Relaxed surfaces of HfZr2N (Cmc21)

Miller indices refer to the conventional cell with roughly a = 3.2 Å, b = 17.0 Å, c = 5.2 Å. A slab's termination, or an adsorbate's site, needn't be the most stable one. Unless it was free, the lattice is the bulk crystal's, which may come from another functional.

A (010) slab with N added as an adsorbate (4 Hf, 5 N and 8 Zr atoms), relaxed in RPBE with the first 8 atoms held:
17
Lattice="3.2627 5.2476 0 -3.2627 5.2476 0 0 0 21.5705" pbc="T T F"
Zr 0 0.064 6.307
Zr 0 5.311 6.307
Hf -1.631 2.627 7.242
Hf 1.631 2.627 7.242
N 0 1.375 8.08
N 0 6.623 8.08
Zr -1.631 5.315 9.071
Zr 1.631 5.315 9.071
Zr 0 2.697 10.001
Zr 0 7.939 9.972
N -1.637 4.032 11.014
N 1.637 4.032 11.013
Hf 0 5.325 11.773
Hf 0 10.448 11.954
Zr -1.648 2.76 12.821
Zr 1.646 2.759 12.821
N -0.001 9.018 13.514

A (010) slab with N added as an adsorbate (4 Hf, 5 N and 8 Zr atoms), relaxed in RPBE with the first 8 atoms held:
17
Lattice="3.2627 5.2476 0 -3.2627 5.2476 0 0 0 21.5705" pbc="T T F"
Zr 0 0.064 6.307
Zr 0 5.311 6.307
Hf -1.631 2.627 7.242
Hf 1.631 2.627 7.242
N 0 1.375 8.08
N 0 6.623 8.08
Zr -1.631 5.315 9.071
Zr 1.631 5.315 9.071
Zr -0.015 2.693 10.003
Zr 0.015 7.941 10.003
N 1.631 3.992 10.936
N -1.631 4.001 10.966
Hf 0.047 5.276 11.884
Hf 3.216 5.276 11.884
Zr 1.631 2.682 12.706
Zr -1.631 2.64 12.772
N 1.631 5.883 13.151

A (010) slab with CO added as an adsorbate (1 C, 4 Hf, 4 N, 1 O and 8 Zr atoms), relaxed in RPBE with the first 8 atoms held:
18
Lattice="3.2627 5.2476 0 -3.2627 5.2476 0 0 0 21.5705" pbc="T T F"
Zr 0 0.064 6.307
Zr 0 5.311 6.307
Hf -1.631 2.627 7.242
Hf 1.631 2.627 7.242
N 0 1.375 8.08
N 0 6.623 8.08
Zr -1.631 5.315 9.071
Zr 1.631 5.315 9.071
Zr -0.005 2.694 9.994
Zr -0.013 7.942 10.008
N -1.624 3.971 10.947
N 1.619 4.001 10.972
Hf -3.174 5.26 11.92
Hf -0.013 5.256 11.861
Zr 1.605 2.674 12.745
Zr 1.59 7.906 12.734
C -1.668 5.73 13.378
O -0.541 6.36 13.87

A (010) slab with CO added as an adsorbate (1 C, 4 Hf, 4 N, 1 O and 8 Zr atoms), relaxed in RPBE with the first 8 atoms held:
18
Lattice="3.2627 5.2476 0 -3.2627 5.2476 0 0 0 21.5705" pbc="T T F"
Zr 0 0.064 6.307
Zr 0 5.311 6.307
Hf -1.631 2.627 7.242
Hf 1.631 2.627 7.242
N 0 1.375 8.08
N 0 6.623 8.08
Zr -1.631 5.315 9.071
Zr 1.631 5.315 9.071
Zr 0 2.697 10.018
Zr 0 7.941 10.025
N -1.627 4.015 11.028
N 1.627 4.015 11.028
Hf 0 5.291 11.781
Hf 0 0.038 11.861
Zr -1.684 2.802 12.879
Zr 1.684 2.802 12.879
C 0 9.525 13.685
O 0 8.448 14.484

A (010) slab with O added as an adsorbate (4 Hf, 4 N, 1 O and 8 Zr atoms), relaxed in RPBE with the first 8 atoms held:
17
Lattice="3.2627 5.2476 0 -3.2627 5.2476 0 0 0 21.5705" pbc="T T F"
Zr 0 0.064 6.307
Zr 0 5.311 6.307
Hf -1.631 2.627 7.242
Hf 1.631 2.627 7.242
N 0 1.375 8.08
N 0 6.623 8.08
Zr -1.631 5.315 9.071
Zr 1.631 5.315 9.071
Zr -0.012 2.689 9.999
Zr 0.012 7.936 9.999
N -1.631 4.025 10.976
N 1.631 3.996 10.963
Hf 0.014 5.268 11.851
Hf 3.249 5.268 11.851
Zr -1.631 2.625 12.714
Zr 1.631 2.691 12.722
O 1.631 5.84 13.158

A (010) slab with OH added as an adsorbate (1 H, 4 Hf, 4 N, 1 O and 8 Zr atoms), relaxed in RPBE with the first 8 atoms held:
18
Lattice="3.2627 5.2476 0 -3.2627 5.2476 0 0 0 21.5705" pbc="T T F"
Zr 0 0.064 6.307
Zr 0 5.311 6.307
Hf -1.631 2.627 7.242
Hf 1.631 2.627 7.242
N 0 1.375 8.08
N 0 6.623 8.08
Zr -1.631 5.315 9.071
Zr 1.631 5.315 9.071
Zr 0.001 2.677 10.007
Zr 0 7.955 9.995
N -1.651 3.996 10.989
N 1.652 3.999 10.988
Hf 0 5.242 11.773
Hf 0.001 10.486 11.908
Zr -1.634 2.632 12.753
Zr 1.633 2.639 12.755
O 0.001 1.548 13.82
H 0.002 0.981 14.611

A (010) slab with OH added as an adsorbate (1 H, 4 Hf, 4 N, 1 O and 8 Zr atoms), relaxed in RPBE with the first 8 atoms held:
18
Lattice="3.2627 5.2476 0 -3.2627 5.2476 0 0 0 21.5705" pbc="T T F"
Zr 0 0.064 6.307
Zr 0 5.311 6.307
Hf -1.631 2.627 7.242
Hf 1.631 2.627 7.242
N 0 1.375 8.08
N 0 6.623 8.08
Zr -1.631 5.315 9.071
Zr 1.631 5.315 9.071
Zr 0 2.694 10.027
Zr 0 7.944 10.025
N -1.623 4.008 11.003
N 1.622 4.008 11.004
Hf -0.001 0.055 11.782
Hf 0 5.26 11.812
Zr -1.552 7.994 12.855
Zr 1.55 7.995 12.854
O 0.001 8.053 14.443
H 0 8.876 14.967

A (010) slab with Zr2 beyond the crystal's formula (2 Hf, 2 N and 6 Zr atoms), relaxed in r2SCAN:
10
Lattice="3.2365 0 0 0 5.2035 0 0 0 24.4387" pbc="T T F"
Zr 0 5.167 7.545
Zr 1.618 2.704 8.537
N 0 3.998 9.388
Hf 1.618 0.07 10.232
Zr 0 2.687 11.275
Zr 0 0.085 13.164
Hf 1.618 2.672 14.207
N 0 1.396 15.051
Zr 1.618 0.103 15.902
Zr 0 2.565 16.894

A (010) slab with Hf2Zr8 beyond the crystal's formula (8 Hf, 6 N and 20 Zr atoms), relaxed in r2SCAN:
34
Lattice="6.1279 0 0 2.7092 5.4965 0 0 0 32.9441" pbc="T T F"
Zr 2.711 5.485 7.613
Zr 4.51 2.822 7.671
Zr 3.163 0.031 8.546
Zr 1.422 2.827 8.55
N 7.833 4.877 9.428
Hf 5.36 1.385 10.337
Hf 3.609 4.202 10.34
Zr 2.269 1.417 11.267
Zr 6.698 4.17 11.257
Zr 4.392 2.736 13.202
Zr 8.825 5.494 13.21
Hf 7.476 2.751 14.171
Hf 5.768 5.496 14.172
N 1.167 0.732 15.033
N 5.588 3.48 15.025
Zr 5.353 1.43 16.006
Zr 3.646 4.177 16.009
Zr 2.292 1.429 16.935
Zr 6.708 4.178 16.938
N 4.234 0.731 17.919
N 2.522 3.48 17.911
Hf 6.121 0.003 18.773
Hf 4.413 2.748 18.772
Zr 7.47 2.746 19.734
Zr 5.746 5.484 19.742
Zr 5.344 1.422 21.687
Zr 3.623 4.165 21.677
Hf 2.254 1.454 22.604
Hf 6.714 4.133 22.607
N 6.478 2.128 23.516
Zr 0.067 0.079 24.395
Zr 4.517 2.779 24.398
Zr 3.155 0.074 25.273
Zr 1.357 2.737 25.332

A (010) slab with Hf2Zr6 beyond the crystal's formula (8 Hf, 6 N and 18 Zr atoms), relaxed in r2SCAN:
32
Lattice="3.2365 0 0 0 10.407 0 0 0 32.9441" pbc="T T F"
Zr 0 5.263 7.627
Zr 1.618 2.748 8.565
Zr 1.618 7.786 8.626
N 0 3.995 9.426
Hf 1.618 5.235 10.307
Hf 1.618 0.112 10.355
Zr 0 7.913 11.247
Zr 0 2.677 11.272
Zr 0 5.173 13.219
Zr 0 10.385 13.159
Hf 1.618 2.596 14.195
Hf 1.618 7.803 14.173
N 0 1.373 15.022
N 0 6.585 15.029
Zr 1.618 0.083 15.99
Zr 1.618 5.298 16.006
Zr 0 7.9 16.938
Zr 0 2.685 16.957
N 1.618 3.974 17.927
N 1.618 9.188 17.913
Hf 0 5.198 18.76
Hf 0 10.406 18.764
Zr 1.618 7.778 19.726
Zr 1.618 2.578 19.788
Zr 1.618 0.107 21.696
Zr 1.618 5.279 21.676
Hf 0 2.714 22.59
Hf 0 7.837 22.64
N 1.618 6.598 23.522
Zr 0 10.388 24.318
Zr 0 5.35 24.384
Zr 1.618 7.864 25.321

A (010) slab with Hf2Zr4 beyond the crystal's formula (8 Hf, 6 N and 16 Zr atoms), relaxed in r2SCAN:
30
Lattice="6.1279 0 0 2.7092 5.4965 0 0 0 30.032" pbc="T T F"
Zr 4.522 2.812 7.512
Zr 8.77 5.455 7.591
Hf 3.104 0.001 8.448
Hf 1.373 2.784 8.448
N 5.585 3.474 9.297
Zr 5.301 1.464 10.308
Zr 3.657 4.107 10.308
Zr 6.712 4.175 11.195
Zr 2.284 1.421 11.271
N 4.244 0.72 12.203
N 2.522 3.489 12.203
Hf 0.002 0.002 13.055
Hf 4.429 2.755 13.059
Zr 3.074 0.012 14.026
Zr 1.37 2.752 14.026
Zr 5.282 1.386 16.004
Zr 3.578 4.125 16.004
Hf 2.211 1.375 16.973
Hf 6.638 4.129 16.974
N 6.453 2.093 17.828
N 4.731 4.863 17.828
Zr 0.085 0.053 18.835
Zr 4.492 2.794 18.76
Zr 7.51 2.839 19.722
Zr 5.867 5.481 19.722
N 7.795 4.848 20.734
Hf 5.314 1.375 21.582
Hf 3.583 4.159 21.582
Zr 2.144 1.333 22.439
Zr 6.732 4.187 22.518

A (010) slab (6 Hf, 6 N and 12 Zr atoms), relaxed in r2SCAN:
24
Lattice="3.2365 0 0 0 10.407 0 0 0 28.1172" pbc="T T F"
Hf 0 7.775 7.673
N 1.618 6.572 8.226
Zr 0 5.256 9.335
Zr 0 10.402 9.291
Zr 1.618 7.876 10.322
Zr 1.618 2.687 10.424
N 0 4.001 11.201
N 0 9.209 11.229
Hf 1.618 0.066 12.033
Hf 1.618 5.245 12.078
Zr 0 2.688 13.141
Zr 0 7.885 13.093
Zr 0 0.083 15.023
Zr 0 5.288 14.996
Hf 1.618 7.845 16.033
Hf 1.618 2.669 16.11
N 0 1.398 16.9
N 0 6.608 16.921
Zr 1.618 5.294 17.706
Zr 1.618 0.068 17.801
Zr 0 2.589 18.845
Zr 0 7.862 18.78
N 1.618 9.174 19.895
Hf 0 10.373 20.454
